Relaxed structures: Fm-3m TiN(100) on I4/mmm Ba2PbO4(001)

2 cells of TiN(100) on 1 of Ba2PbO4(001), with [010] along [010]; the film is strained by +1.8% and +1.8% in the plane and −0.5% along its normal. The learned potential PET-MAD placed the film on the substrate, for up to three pairs of terminations. DFT then relaxed up to 6 Å on each side of the interface, with the rest of the substrate held and the rest of the film rigid, and the same atoms of each slab alone.

The interface (6 Ba, 12 N, 12 O, 3 Pb and 12 Ti atoms), relaxed in r2SCAN+rVV10:
45
Lattice="4.3103 0 0 0 4.3103 0 0 0 44.8" pbc="T T F"
O 4.304 0.004 6.834
Ba 2.155 2.153 7.052
Pb 4.308 0.002 8.961
O 4.3 2.157 8.951
O 2.152 4.306 8.953
Ba 2.148 2.151 10.884
O 4.309 0.007 11.118
O 2.155 2.155 13.417
Ba 0 0 13.661
O 2.155 0 15.578
O 0 2.155 15.578
Pb 2.155 2.155 15.578
Ba 0 0 17.495
O 2.155 2.155 17.739
O 4.307 4.305 20.022
Ba 2.16 2.15 20.27
Pb 0.003 4.297 22.201
O 0.005 2.142 22.342
O 2.159 4.286 22.685
Ba 2.16 2.073 24.296
O 0.005 0.894 25.31
Ti 0.006 0.883 27.069
N 2.161 0.914 27.413
N 0.006 3.063 27.439
Ti 2.161 3.076 27.604
N 0.006 0.909 29.546
Ti 2.161 0.914 29.545
Ti 0.006 3.06 29.543
N 2.161 3.066 29.532
N 2.161 0.908 31.646
N 0.006 3.064 31.648
Ti 2.161 3.063 31.619
Ti 0.006 0.908 31.663
N 0.008 0.907 33.722
Ti 2.16 0.908 33.748
Ti 0.005 3.063 33.748
N 2.163 3.062 33.722
Ti 0.006 0.906 35.818
N 2.163 0.906 35.838
N 0.008 3.061 35.838
Ti 2.162 3.061 35.818
Ti 2.164 0.905 37.8
Ti 0.009 3.06 37.8
N 0.009 0.908 37.964
N 2.164 3.063 37.964

The slab of I4/mmm Ba2PbO4(001) alone (6 Ba, 12 O and 3 Pb atoms), relaxed in r2SCAN+rVV10:
21
Lattice="4.3103 0 0 0 4.3103 0 0 0 30.72" pbc="T T F"
O 4.304 0.004 6.616
Ba 2.155 2.153 6.834
Pb 4.308 0.002 8.743
O 4.3 2.157 8.733
O 2.152 4.306 8.735
Ba 2.148 2.151 10.666
O 4.309 0.007 10.9
O 2.155 2.155 13.199
Ba 0 0 13.443
O 2.155 0 15.36
O 0 2.155 15.36
Pb 2.155 2.155 15.36
Ba 0 0 17.277
O 2.155 2.155 17.521
O 0.006 0 19.825
Ba 2.156 2.153 20.059
O 0.004 2.154 21.99
Pb 0.004 4.309 21.988
O 2.16 4.307 21.99
Ba 2.15 2.153 23.869
O 0.014 0.001 24.11

The strained slab of Fm-3m TiN(100) alone (12 N and 12 Ti atoms), relaxed in r2SCAN+rVV10:
24
Lattice="4.3103 0 0 0 4.3103 0 0 0 24" pbc="T T F"
N 2.164 0.907 6.725
N 0.009 3.062 6.725
Ti 0.009 0.907 6.878
Ti 2.164 3.062 6.878
N 0.009 0.907 8.842
N 2.164 3.062 8.842
Ti 2.164 0.907 8.891
Ti 0.009 3.062 8.891
Ti 0.008 0.907 10.936
Ti 2.164 3.062 10.937
N 2.163 0.907 10.981
N 0.009 3.062 10.981
N 0.01 0.907 13.037
N 2.165 3.062 13.037
Ti 2.162 0.908 13.064
Ti 0.007 3.063 13.064
Ti 0.008 0.906 15.133
Ti 2.164 3.061 15.133
N 2.165 0.906 15.153
N 0.01 3.061 15.153
Ti 2.166 0.905 17.116
Ti 0.011 3.06 17.116
N 0.011 0.908 17.279
N 2.167 3.063 17.279
